Relaxed structures from a DFT study of the aqueous equilibrium [Ta(H3SiO4)(OH)4(H2O)] ⇌ [TaO(H3SiO4)(OH)3(H2O)]⁻ + H⁺; ligand, in any protonation state: silicate

They can include metastable forms and fragments. Learned potentials proposed many of the starting structures.

A dissolved species (9 H, 9 O, 1 Si and 1 Ta atoms, singlet), relaxed in B3LYP-D4 in a continuum of water:
20
pbc="F F F"
Ta 0.214 -1.106 0.66
O 0.031 0.856 0.795
Si -0.576 2.181 0.088
O 0.571 3.244 -0.412
O -1.444 2.979 1.227
O -1.479 1.703 -1.194
O -0.716 -1.354 2.331
O 2.033 -1.186 1.318
O 1.386 -0.641 -1.274
O 0.251 -2.997 0.171
O -1.283 -0.921 -0.668
H -1.576 0.714 -1.197
H -1.807 3.85 1.009
H -0.389 -3.472 -0.378
H 2.889 -1.2 0.866
H 0.886 -0.729 -2.102
H -1.446 -1.609 -1.329
H 1.1 3.014 -1.191
H -0.879 -2.236 2.697
H 2.235 -1.092 -1.417

A dissolved species (7 H, 8 O, 1 Si and 1 Ta atoms, singlet), relaxed in B3LYP-D4 in a continuum of water:
17
pbc="F F F"
Ta 0.442 1.197 -0.5
O -0.143 -0.674 -0.591
Si -0.71 -1.966 0.209
O 0.103 -3.353 -0.113
O -2.24 -2.214 -0.319
O -0.623 -1.643 1.815
O 0.941 2.993 -0.147
O 2.139 0.712 -1.282
O 0.097 0.958 1.432
O -0.962 1.677 -1.739
H -0.4 -0.695 1.979
H -2.707 -3.017 -0.044
H -1.097 2.609 -1.971
H 0.252 1.71 2.023
H 1.091 3.802 0.355
H 0.982 -3.476 0.276
H 2.835 1.38 -1.384

A dissolved species (9 H, 9 O, 1 Si and 1 Ta atoms, singlet), relaxed in B3LYP-D4 in a continuum of water:
20
pbc="F F F"
Ta -0.261 0.938 -0.952
O -1.097 -0.104 0.516
Si -0.597 -0.876 1.85
O 0.172 -2.21 1.241
O -1.78 -1.29 2.894
O 0.41 0.086 2.707
O 1 -1.014 -1.103
O -1.436 2.444 -0.8
O 1.114 1.439 0.411
O -1.232 0.035 -2.373
O 1.072 1.614 -2.23
H 0.876 0.707 2.098
H -2.378 -2.016 2.663
H 2.036 1.6 0.163
H 0.866 -1.629 -0.343
H 0.949 1.416 -3.171
H -1.393 3.246 -1.343
H -0.952 -0.729 -2.896
H 0.673 -2.794 1.831
H 1.957 -0.864 -1.163

A dissolved species (9 H, 9 O, 1 Si and 1 Ta atoms, singlet), relaxed in B3LYP-D4 in a continuum of water:
20
pbc="F F F"
Ta -0.363 -1.39 -0.266
O -1.076 0.302 0.5
Si -0.486 1.725 0.982
O -1.661 2.575 1.729
O 0.012 2.467 -0.415
O 0.782 1.51 1.998
O -1.133 -2.597 1.016
O 1.284 -0.892 0.755
O 0.408 0.138 -1.826
O 0.776 -2.617 -1.285
O -1.794 -1.619 -1.545
H 1.256 0.68 1.754
H 0.64 3.205 -0.374
H 1.743 -2.633 -1.267
H 2.162 -1.248 0.56
H 1.313 -0.022 -2.138
H -1.907 -1.467 -2.493
H -1.537 3.518 1.913
H -0.801 -2.712 1.919
H 0.382 1.076 -1.519

A dissolved species (9 H, 9 O, 1 Si and 1 Ta atoms, singlet), relaxed in B3LYP-D4 in a continuum of water:
20
pbc="F F F"
Ta 0.516 0.889 -0.704
O 0.349 -3.659 -0.091
Si -0.351 -2.254 0.38
O 0.009 -1.017 -0.608
O -1.937 -2.665 0.323
O 0.11 -1.818 1.891
O -0.572 1.315 -2.249
O 0.927 2.777 -0.41
O -1.526 1.245 0.31
O 2.161 0.459 -1.611
O 0.998 0.616 1.229
H 1.316 -3.7 -0.128
H -2.588 -2 0.592
H -1.452 1.705 -2.342
H 1.339 3.17 0.372
H -1.502 1.406 1.268
H -2.117 1.918 -0.066
H 2.788 1.146 -1.887
H 1.047 1.364 1.841
H 0.486 -0.897 1.888

A dissolved species (9 H, 9 O, 1 Si and 1 Ta atoms, singlet), relaxed in B3LYP-D4 in a continuum of water:
20
pbc="F F F"
Ta 0.556 0.934 -0.714
O 0.53 -3.473 -0.253
Si -0.362 -2.214 0.301
O -0.037 -0.949 -0.657
O -1.924 -2.715 0.225
O 0.003 -1.791 1.842
O -0.552 1.449 -2.218
O 1.072 2.789 -0.386
O -1.442 1.365 0.36
O 2.152 0.451 -1.681
O 1.068 0.584 1.198
H 0.374 -4.355 0.117
H -2.597 -2.176 0.668
H -1.428 1.856 -2.274
H 1.521 3.147 0.392
H -1.387 1.484 1.323
H -1.997 2.089 0.025
H 2.809 1.113 -1.946
H 1.19 1.316 1.82
H 0.452 -0.904 1.858

A dissolved species with 12 outer waters (33 H, 21 O, 1 Si and 1 Ta atoms, singlet), relaxed in B3LYP-D4 in a continuum of water:
56
pbc="F F F"
Ta 0.508 0.894 -0.137
O -0.753 0.665 1.335
Si -1.651 -0.218 2.354
O -1.51 -1.769 1.794
O -3.206 0.28 2.334
O -1.12 -0.097 3.889
O 0.364 -1.395 -0.112
O 0.631 2.819 -0.109
O 2.073 0.666 1.009
O -1.031 0.852 -1.395
O 1.646 0.501 -1.722
H -0.127 -0.116 3.941
H -3.525 0.412 1.409
H 3.022 0.884 0.83
H -0.228 -1.726 0.609
H 1.209 0.227 -2.556
H -0.137 3.386 -0.406
H -0.931 0.628 -2.339
H -1.556 -2.533 2.434
H 1.247 -1.865 -0.029
O 2.74 -2.549 0.048
H 3.301 -1.974 -0.53
H 2.769 -3.429 -0.357
O 3.227 3.679 -0.628
H 2.287 3.419 -0.48
H 3.294 3.84 -1.581
O -0.999 -2.442 -2.293
H -0.688 -3.342 -2.474
H -0.446 -2.121 -1.541
O -3.755 3.161 0.188
H -4.559 3.579 -0.155
H -3.847 2.211 -0.033
O -3.541 0.424 -0.448
H -2.63 0.602 -0.801
H -3.623 -0.554 -0.522
O -1.644 -3.782 3.527
H -2.001 -4.596 3.137
H -0.77 -4.034 3.866
O 4.024 -0.664 -1.476
H 4.405 -0.879 -2.34
H 3.147 -0.221 -1.662
O -0.083 -0.315 -3.775
H -0.424 -1.183 -3.454
H -0.148 -0.329 -4.741
O -3.194 -2.351 -0.457
H -2.531 -2.448 -1.174
H -2.646 -2.249 0.349
O 4.586 1.425 0.291
H 4.599 0.754 -0.425
H 4.202 2.236 -0.117
O 1.589 -0.095 3.626
H 1.991 -0.972 3.724
H 1.779 0.168 2.69
O -1.47 4.31 -0.824
H -1.567 4.348 -1.788
H -2.301 3.879 -0.5

A dissolved species with 12 outer waters (33 H, 21 O, 1 Si and 1 Ta atoms, singlet), relaxed in B3LYP-D4 in a continuum of water:
56
pbc="F F F"
Ta 0.111 1.105 -1.113
O -0.46 0.599 0.69
Si -0.284 -0.292 2.038
O 0.606 -1.583 1.539
O -1.71 -0.73 2.696
O 0.47 0.535 3.231
O 1.121 -0.918 -1.003
O -0.873 2.696 -1.357
O 1.77 1.843 -0.285
O -1.314 -0.014 -2
O 1.137 1.212 -2.823
H 1.3 1.02 2.952
H -2.366 -1.228 2.123
H 2.359 2.39 -0.831
H 1.143 -1.323 -0.1
H 0.629 1.362 -3.656
H -0.674 3.368 -2.081
H -1.122 -0.948 -2.173
H 0.941 -2.25 2.197
H 2.017 -0.958 -1.423
O -0.368 2.059 -4.984
H -1.266 1.668 -4.821
H -0.186 1.95 -5.929
O -0.148 4.295 -3.342
H 0.816 4.273 -3.157
H -0.256 3.619 -4.05
O -2.701 1.011 -4.117
H -2.251 0.593 -3.341
H -3.083 0.274 -4.616
O 3.285 -0.459 -2.548
H 2.617 0.197 -2.861
H 3.405 -1.077 -3.284
O -1.55 -2.004 5.198
H -0.623 -1.74 5.404
H -1.727 -1.533 4.354
O -0.886 -4.476 4.23
H -1.228 -3.619 4.597
H -1.488 -4.7 3.504
O 1.17 -1.255 5.317
H 1.426 -2.008 4.742
H 0.997 -0.532 4.676
O -3.731 -0.003 -0.692
H -2.874 0.016 -1.184
H -4.41 -0.123 -1.372
O 2.523 3.571 -2.683
H 2.145 2.677 -2.861
H 3.282 3.658 -3.278
O -3.473 -1.954 1.159
H -3.108 -2.74 0.725
H -3.612 -1.292 0.431
O 2.594 1.808 2.269
H 3.396 1.266 2.314
H 2.345 1.829 1.305
O 1.418 -3.321 3.403
H 0.623 -3.861 3.66
H 2.129 -3.951 3.212

A dissolved species (8 H, 9 O, 1 Si and 1 Ta atoms, charge -1, singlet), relaxed in B3LYP-D4 in a continuum of water:
19
pbc="F F F"
Ta -0.505 -0.425 -0.982
O -0.012 -0.75 0.924
Si 0.528 0.233 2.1
O 1.963 0.865 1.6
O 0.757 -0.487 3.553
O -0.619 1.373 2.378
O -2.085 -1.603 -1.08
O -1.604 1.067 -0.131
O 0.439 -2.046 -1.703
O 1.284 0.544 -1.006
O -0.864 0.427 -2.724
H -1.159 1.489 1.555
H 1.556 -1.02 3.679
H 1.986 0.879 0.61
H -0.573 1.32 -2.953
H -2.052 -2.504 -1.432
H 1.394 -1.961 -1.832
H -2.055 1.688 -0.721
H 1.62 0.91 -1.836

A dissolved species (6 H, 8 O, 1 Si and 1 Ta atoms, charge -1, singlet), relaxed in B3LYP-D4 in a continuum of water:
16
pbc="F F F"
Ta -0.27 0.651 -1.43
O 0.91 -0.104 0.002
Si 1.032 -0.45 1.57
O 1.455 -2.01 1.886
O 2.267 0.452 2.174
O -0.403 -0.124 2.297
O -1.536 0.927 0.14
O 0.542 2.176 -1.85
O 0.427 -0.83 -2.573
O -1.856 0.826 -2.605
H 0.778 -2.693 1.768
H 2.537 0.303 3.092
H -1.018 0.318 1.65
H -2.431 1.242 -0.05
H 0.135 -0.855 -3.496
H -2.568 0.17 -2.575

A dissolved species (8 H, 9 O, 1 Si and 1 Ta atoms, charge -1, singlet), relaxed in B3LYP-D4 in a continuum of water:
19
pbc="F F F"
Ta 0.683 0.435 0.773
O -1.145 -0.198 0.263
Si -1.769 -0.682 -1.156
O -0.949 -2.014 -1.656
O -1.649 0.58 -2.206
O -3.334 -1.162 -1.096
O 1.001 -0.574 2.467
O -0.018 1.82 1.998
O 2.574 1.067 0.676
O 0.483 1.638 -0.838
O 1.229 -1.258 -0.221
H -4.018 -0.479 -1.024
H -0.038 -1.993 -1.267
H -0.891 1.159 -1.946
H 3.17 0.714 1.353
H 2.175 -1.442 -0.303
H -0.12 1.689 2.951
H 1.232 2.162 -1.155
H 1.382 -1.461 2.386

A dissolved species (8 H, 9 O, 1 Si and 1 Ta atoms, charge -1, singlet), relaxed in B3LYP-D4 in a continuum of water:
19
pbc="F F F"
Ta -0.45 -0.317 -0.986
O 0.017 -0.785 0.901
Si 0.456 0.126 2.172
O 1.873 0.87 1.792
O 0.658 -0.693 3.576
O -0.764 1.181 2.486
O -1.903 -1.654 -1.078
O -1.65 1.06 -0.123
O 0.574 -1.7 -1.999
O 1.295 0.729 -0.853
O -0.898 0.707 -2.64
H -1.279 1.351 1.66
H 1.481 -1.188 3.702
H 1.928 0.972 0.808
H -0.498 0.381 -3.459
H -1.788 -2.538 -1.452
H 1.49 -1.489 -2.227
H -2.1 1.727 -0.661
H 1.559 1.258 -1.619

A dissolved species (8 H, 9 O, 1 Si and 1 Ta atoms, charge -1, singlet), relaxed in B3LYP-D4 in a continuum of water:
19
pbc="F F F"
Ta 0.602 -0.534 1.488
O 1.192 -0.304 -0.443
Si 0.486 -0.218 -1.884
O -0.197 1.298 -1.925
O -0.642 -1.393 -2.043
O 1.488 -0.415 -3.167
O 1.671 1.068 2.015
O -0.877 -1.653 0.576
O -0.594 -0.442 3.075
O 1.731 -1.784 2.065
O -0.891 1.351 0.765
H -0.764 1.539 -2.673
H 2.111 0.297 -3.376
H 1.302 1.941 1.815
H -0.935 -1.656 -1.124
H -1.66 -1.85 1.108
H -1.409 0.08 3.043
H -1.832 1.147 0.881
H -0.782 1.528 -0.196

A dissolved species (6 H, 8 O, 1 Si and 1 Ta atoms, charge -1, singlet), relaxed in B3LYP-D4 in a continuum of water:
16
pbc="F F F"
Ta -0.788 -0.508 1.302
O 2.989 1.037 -0.469
Si 1.554 0.471 -1.037
O 0.85 -0.343 0.161
O 1.953 -0.452 -2.34
O 0.546 1.674 -1.518
O -2.714 -0.674 1.736
O -0.701 -2.457 0.884
O -0.164 -0.216 2.942
O -1.259 1.253 0.39
H 1.234 -0.75 -2.919
H 3.609 1.437 -1.097
H -2.147 1.609 0.535
H -3.369 -0.772 1.029
H -1.356 -3.033 1.305
H -0.238 1.724 -0.906

A dissolved species (6 H, 8 O, 1 Si and 1 Ta atoms, charge -1, singlet), relaxed in B3LYP-D4 in a continuum of water:
16
pbc="F F F"
Ta -0.76 -0.499 1.306
O 2.931 1.001 -0.532
Si 1.488 0.475 -1.117
O 0.792 -0.399 0.045
O 1.864 -0.385 -2.469
O 0.481 1.705 -1.529
O -2.754 -0.534 1.549
O -0.75 -2.472 1.241
O -0.075 -0.175 2.912
O -1.213 1.307 0.478
H 1.136 -0.654 -3.049
H 3.529 1.471 -1.131
H -2.113 1.641 0.595
H -3.099 -1.292 2.044
H -1.195 -2.952 0.526
H -0.264 1.762 -0.87

A dissolved species (6 H, 8 O, 1 Si and 1 Ta atoms, charge -1, singlet), relaxed in B3LYP-D4 in a continuum of water:
16
pbc="F F F"
Ta -0.8 -0.556 1.222
O 2.982 0.955 -0.514
Si 1.551 0.41 -1.108
O 0.83 -0.425 0.068
O 1.954 -0.493 -2.424
O 0.55 1.626 -1.572
O -2.766 -0.73 1.523
O -0.788 -2.512 0.884
O -0.182 -0.228 2.856
O -1.237 1.244 0.37
H 1.238 -0.796 -3.001
H 3.602 1.383 -1.123
H -2.159 1.538 0.367
H -3.243 -0.002 1.947
H -1.31 -3.098 1.451
H -0.223 1.683 -0.945

A dissolved species (8 H, 9 O, 1 Si and 1 Ta atoms, charge -1, singlet), relaxed in B3LYP-D4 in a continuum of water:
19
pbc="F F F"
Ta -0.372 0.981 -0.422
O -0.404 -1.018 -0.481
Si 0.563 -2.139 0.188
O 0.22 -3.686 -0.226
O 0.445 -1.999 1.823
O 2.088 -1.891 -0.372
O -0.926 1.161 -2.31
O 0.196 2.867 -0.107
O -2.294 1.389 -0.061
O 1.572 0.754 -0.922
O -0.178 0.627 1.577
H 2.196 -0.947 -0.642
H -0.531 -4.12 0.204
H -0.496 3.471 0.199
H -2.572 1.408 0.866
H -0.06 1.392 2.157
H 2.171 1.515 -0.93
H -1.844 1.292 -2.586
H 0.225 -1.058 2.044

A dissolved species (8 H, 9 O, 1 Si and 1 Ta atoms, charge -1, singlet), relaxed in B3LYP-D4 in a continuum of water:
19
pbc="F F F"
Ta 1.368 1.078 0.591
O -0.946 0.484 -0.604
Si -1.222 -1.132 -0.903
O -2.665 -1.429 -1.602
O -0.101 -1.545 -2.009
O -1.115 -1.916 0.522
O 0.697 -0.468 1.787
O 1.893 -0.516 -0.578
O 1.365 2.186 -1.053
O 0.14 2.256 1.623
O 2.91 1.564 1.322
H -1.636 0.986 -0.144
H -3.452 -1.525 -1.045
H 0.789 -1.23 -1.687
H -0.444 -1.471 1.127
H 0.386 -0.174 2.656
H 2.216 -1.287 -0.089
H 0.612 2.091 -1.655
H -0.797 2.048 1.742

A dissolved species (8 H, 9 O, 1 Si and 1 Ta atoms, charge -1, singlet), relaxed in B3LYP-D4 in a continuum of water:
19
pbc="F F F"
Ta -0.987 -0.215 -0.601
O 0.651 -0.953 0.265
Si 1.907 -0.249 1.016
O 2.667 0.712 -0.082
O 3.004 -1.29 1.647
O 1.333 0.581 2.312
O -2.357 1.002 -1.331
O -0.981 -1.476 -2.125
O -1.109 0.816 1.153
O -2.317 -1.509 0.153
O 0.379 0.989 -1.514
H 3.619 -1.728 1.041
H 2.011 0.995 -0.769
H 0.074 1.71 -2.081
H 0.389 0.827 2.144
H -2.242 1.96 -1.397
H -1.519 -2.28 -2.143
H -1.858 1.416 1.278
H -2.664 -1.309 1.034

A dissolved species (6 H, 8 O, 1 Si and 1 Ta atoms, charge -1, singlet), relaxed in B3LYP-D4 in a continuum of water:
16
pbc="F F F"
Ta -1.213 0.46 0.801
O 0.15 -0.652 -0.201
Si 1.54 -0.356 -0.954
O 1.328 -0.758 -2.538
O 2.825 -1.189 -0.348
O 1.954 1.224 -0.768
O -0.632 -0.527 2.436
O -0.361 2.019 0.574
O -2.76 1.108 1.849
O -2.416 0.008 -0.727
H 1.244 1.738 -0.313
H 2.872 -2.139 -0.533
H -3.326 0.335 -0.671
H 2.096 -0.707 -3.127
H -3.458 0.519 2.171
H 0.158 -1.081 2.348

A dissolved species (8 H, 9 O, 1 Si and 1 Ta atoms, charge -1, singlet), relaxed in B3LYP-D4 in a continuum of water:
19
pbc="F F F"
Ta -0.179 -1.057 -0.141
O -0.799 0.783 0.344
Si -0.023 2.209 0.401
O 1.177 2.097 1.516
O -0.934 3.474 0.903
O 0.532 2.536 -1.114
O 0.942 -2.587 -0.754
O 0.638 -0.144 -1.746
O 1.26 -0.602 1.23
O -1.045 -2.133 1.28
O -1.796 -1.428 -1.241
H 0.689 1.693 -1.603
H -1.576 3.851 0.284
H -1.802 -2.713 1.121
H 1.175 -0.642 -2.377
H 1.964 -1.251 1.369
H -2.59 -1.855 -0.891
H 1.438 1.146 1.611
H 0.931 -3.376 -0.192

A dissolved species (4 H, 7 O, 1 Si and 1 Ta atoms, charge -1, singlet), relaxed in B3LYP-D4 in a continuum of water:
13
pbc="F F F"
Ta -0.431 0.837 -1.005
O -0.949 -0.778 0.209
Si 0.27 -0.597 1.278
O 0.956 0.681 0.529
O 1.163 -1.976 1.332
O -0.158 -0.168 2.806
O 1.053 1.48 -2.129
O -1.449 2.223 -0.585
O -1.477 -0.011 -2.436
H 1.786 -2.1 2.064
H -0.375 -0.866 3.442
H -1.271 -0.91 -2.733
H 0.881 2.184 -2.773

A dissolved species (8 H, 9 O, 1 Si and 1 Ta atoms, charge -1, singlet), relaxed in B3LYP-D4 in a continuum of water:
19
pbc="F F F"
Ta 1.188 0.63 -0.228
O -1.784 -1.416 1.103
Si -1.081 -1.933 -0.349
O -1.037 -3.488 -0.508
O 0.363 -1.131 -0.385
O -1.929 -1.063 -1.503
O 1.498 2.54 0.137
O -0.361 1.311 -1.281
O -0.304 0.777 1.545
O 2.503 0.364 -1.616
O 2.371 0.116 1.26
H -1.832 -2.079 1.807
H 0.892 3.23 -0.169
H -1.041 0.648 -1.513
H -0.854 1.576 1.516
H -0.937 0.007 1.537
H -2.869 -1.261 -1.616
H 3.088 1.07 -1.932
H 2.126 0.102 2.195

A dissolved species (8 H, 9 O, 1 Si and 1 Ta atoms, charge -1, singlet), relaxed in B3LYP-D4 in a continuum of water:
19
pbc="F F F"
Ta 0.122 1.052 -0.237
O 0.016 -0.871 -0.784
Si -0.367 -2.214 0.045
O -0.419 -3.589 -0.843
O -1.897 -2.04 0.618
O 0.752 -2.402 1.237
O 0.002 2.743 0.813
O -0.796 1.683 -1.885
O -1.688 0.707 0.59
O 1.276 0.254 1.242
O 1.813 1.597 -1.113
H 0.42 -4.017 -1.07
H -2.104 -1.081 0.732
H 1.126 -1.514 1.467
H 0.767 3.335 0.759
H -0.329 1.938 -2.693
H -2.143 1.396 1.094
H 1.607 0.854 1.924
H 1.842 2.167 -1.895

A dissolved species (8 H, 9 O, 1 Si and 1 Ta atoms, charge -1, singlet), relaxed in B3LYP-D4 in a continuum of water:
19
pbc="F F F"
Ta -0.988 -0.387 -0.438
O -0.009 1.249 0.19
Si 1.439 1.391 0.91
O 1.868 2.917 1.318
O 2.58 0.797 -0.119
O 1.383 0.584 2.34
O -2.653 0.607 -0.021
O -1.954 -2.113 -0.671
O -1.155 0.093 -2.345
O -0.575 -1.123 1.395
O 0.826 -1.144 -1.058
H 2.186 0.055 -0.641
H 0.726 -0.151 2.277
H 2.155 3.516 0.612
H -2.331 -2.294 -1.545
H -0.539 -0.261 -3.003
H -3.517 0.226 -0.237
H -0.597 -2.076 1.562
H 1.153 -1.885 -0.528

A dissolved species with 12 outer waters (32 H, 21 O, 1 Si and 1 Ta atoms, charge -1, singlet), relaxed in B3LYP-D4 in a continuum of water:
55
pbc="F F F"
Ta -0.302 -0.701 -0.891
O -0.084 -0.793 1.146
Si 0.098 0.425 2.201
O 1.415 1.304 1.715
O 0.322 -0.031 3.748
O -1.266 1.35 2.191
O -1.612 -2.152 -0.918
O -1.501 0.817 -0.454
O 1.095 -2.126 -1.118
O 1.302 0.585 -0.898
O -0.562 -0.33 -2.832
H -1.614 1.364 1.262
H 1.101 -0.637 3.919
H 1.492 1.255 0.724
H -0.141 0.47 -3.198
H -1.348 -3.097 -0.912
H 2.036 -1.933 -0.937
H -1.666 1.567 -1.083
H 2.189 0.172 -0.929
O 2.398 -1.714 3.911
H 3.039 -1.206 3.364
H 2.005 -2.361 3.276
O 3.788 -0.086 2.099
H 4.55 0.455 2.356
H 3.025 0.537 2.035
O -1.449 3.598 3.77
H -0.92 4.301 3.365
H -1.412 2.851 3.128
O -1.762 2.946 -2.137
H -0.862 2.835 -2.516
H -2.384 2.74 -2.875
O -3.561 2.264 -4.132
H -3.363 1.297 -4.209
H -3.325 2.639 -4.994
O 1.025 -3.183 2.012
H 1.58 -3.524 1.295
H 0.604 -2.375 1.633
O -0.105 -4.533 -0.905
H -0.047 -4.813 0.022
H 0.494 -3.744 -0.963
O -2.947 -0.396 -4.072
H -2.864 -0.904 -4.893
H -2.046 -0.419 -3.646
O -0.001 2.059 5.664
H 0.156 1.286 5.084
H -0.49 2.679 5.081
O -4.188 -1.634 -1.859
H -3.899 -1.207 -2.693
H -3.332 -1.865 -1.435
O 0.796 2.242 -2.952
H 1.561 2.703 -3.325
H 1.128 1.73 -2.166
O 3.605 -1.006 -0.505
H 4.453 -0.991 -0.973
H 3.794 -0.711 0.418

A dissolved species with 12 outer waters (32 H, 21 O, 1 Si and 1 Ta atoms, charge -1, singlet), relaxed in B3LYP-D4 in a continuum of water:
55
pbc="F F F"
Ta -1.222 -0.319 -0.619
O -0.692 -0.371 1.374
Si -0.514 0.876 2.401
O 0.66 1.85 1.739
O -0.086 0.468 3.915
O -1.93 1.694 2.566
O -2.614 -1.623 -0.382
O -2.284 1.276 -0.193
O 0.02 -1.852 -1.048
O 0.531 0.854 -0.697
O -1.515 0.059 -2.54
H -2.372 1.752 1.691
H 0.783 -0.006 4.031
H 0.73 1.653 0.756
H -1.38 -0.642 -3.224
H -2.547 -2.611 -0.285
H 0.979 -1.728 -0.995
H -2.189 2.174 -0.609
H 0.613 1.397 -1.494
O 2.262 -0.864 3.994
H 2.775 -0.221 3.45
H 1.966 -1.522 3.322
O -1.992 3.659 -1.423
H -1.379 4.294 -0.982
H -1.509 3.333 -2.217
O -0.333 5.509 -0.206
H 0.05 5.176 0.645
H 0.434 5.698 -0.768
O -2.278 -4.302 -0.246
H -1.54 -4.427 0.398
H -1.832 -4.339 -1.12
O 2.676 -0.648 -0.076
H 1.948 -0.032 -0.373
H 3.305 -0.693 -0.812
O -0.765 -3.855 -2.581
H -0.038 -4.472 -2.756
H -0.382 -3.138 -1.994
O -0.782 2.426 -3.594
H 0.186 2.454 -3.601
H -1.014 1.527 -3.234
O 3.318 0.946 2.157
H 3.259 0.352 1.375
H 2.46 1.419 2.121
O -0.162 -4.633 1.515
H 0.43 -5.332 1.198
H 0.405 -3.825 1.576
O 1.242 -2.282 1.818
H 1.879 -1.985 1.138
H 0.488 -1.657 1.681
O -1.273 -1.904 -4.455
H -0.491 -1.789 -5.016
H -1.07 -2.69 -3.892
O 0.608 4.537 2.164
H 0.667 3.558 2.033
H 1.511 4.82 2.373

A dissolved species with 12 outer waters (32 H, 21 O, 1 Si and 1 Ta atoms, charge -1, singlet), relaxed in B3LYP-D4 in a continuum of water:
55
pbc="F F F"
Ta 0.291 0.513 1.464
O 0.918 1.11 -0.354
Si 0.452 0.924 -1.882
O -0.787 1.971 -2.149
O -0.058 -0.636 -2.101
O 1.635 1.219 -2.976
O 0.871 2.203 2.309
O -0.82 -0.915 0.432
O -1.021 0.169 2.971
O 1.659 -0.539 1.896
O -1.587 1.927 0.662
H -1.276 1.837 -3.002
H 2.383 0.555 -2.94
H 0.248 2.953 2.417
H -0.412 -0.98 -1.236
H -1.779 -0.78 0.449
H -0.974 -0.741 3.35
H -2.439 1.489 0.903
H -1.578 2.044 -0.309
O 1.462 -3.809 -0.8
H 0.784 -3.726 -0.088
H 1.014 -3.512 -1.607
O -1.309 4.006 2.562
H -1.562 3.455 1.793
H -1.577 3.456 3.335
O 1.178 -2.098 -4.02
H 0.65 -1.705 -3.282
H 0.904 -3.025 -4.083
O -0.75 -2.456 3.852
H -0.626 -2.895 2.978
H -1.56 -2.846 4.215
O -1.793 2.183 4.604
H -2.718 2.01 4.837
H -1.516 1.403 4.053
O -1.856 1.402 -4.591
H -1.077 0.94 -4.988
H -2.546 0.723 -4.53
O 0.55 0.31 -5.454
H 1.03 0.778 -4.739
H 0.659 -0.629 -5.196
O 3.393 -0.796 -2.798
H 2.795 -1.42 -3.261
H 3.339 -1.063 -1.846
O 3.158 -1.694 -0.194
H 2.67 -1.214 0.514
H 2.585 -2.471 -0.392
O -3.502 0.421 1.866
H -4.103 0.905 2.452
H -2.681 0.265 2.401
O 3.39 2.579 3.275
H 3.594 3.517 3.15
H 2.472 2.473 2.921
O -0.398 -3.401 1.232
H -0.596 -2.47 0.913
H -1.187 -3.919 1.01

A dissolved species with 12 outer waters (32 H, 21 O, 1 Si and 1 Ta atoms, charge -1, singlet), relaxed in B3LYP-D4 in a continuum of water:
55
pbc="F F F"
Ta 0.274 -0.592 1.494
O 0.707 -1.275 -0.33
Si 0.499 -1.293 -1.92
O -0.703 -0.212 -2.241
O 0.101 -2.784 -2.484
O 1.886 -0.881 -2.7
O 1.128 1.177 1.049
O -1.077 -2.11 1.549
O -0.743 0.215 3.007
O 1.696 -1.276 2.369
O -1.517 0.469 0.225
H -1.153 -0.221 -3.131
H 2.33 -0.108 -2.258
H 0.563 1.959 0.938
H -0.591 -3.208 -1.906
H -1.787 -2.067 2.205
H -0.206 0.708 3.677
H -2.432 0.163 0.459
H -1.388 0.295 -0.74
O -1.689 -3.604 -0.626
H -1.491 -3.049 0.18
H -2.602 -3.384 -0.865
O 0.242 3.928 3.108
H -0.313 4.57 3.576
H -0.31 3.618 2.353
O 3.124 0.419 3.944
H 2.645 -0.213 3.347
H 3.676 0.949 3.35
O 2.791 1.148 -1.144
H 2.724 2.034 -1.53
H 2.194 1.167 -0.35
O -3.985 -0.151 1.152
H -4.718 0.215 0.635
H -3.812 0.515 1.866
O -3.034 1.615 3.012
H -2.185 1.092 3.031
H -2.806 2.39 2.472
O 2.09 -1.236 -5.431
H 2.02 -0.373 -5.867
H 2.082 -1.034 -4.465
O -1.294 3.086 0.956
H -1.446 2.17 0.616
H -1.329 3.667 0.182
O 0.785 1.731 4.717
H 0.659 2.541 4.17
H 1.666 1.37 4.463
O -0.354 -2.576 -5.273
H 0.507 -2.135 -5.465
H -0.265 -2.829 -4.329
O 3.942 -1.81 0.88
H 3.134 -1.63 1.42
H 4.637 -1.975 1.533
O -1.871 -0.379 -4.65
H -1.368 -1.162 -4.995
H -1.632 0.354 -5.237
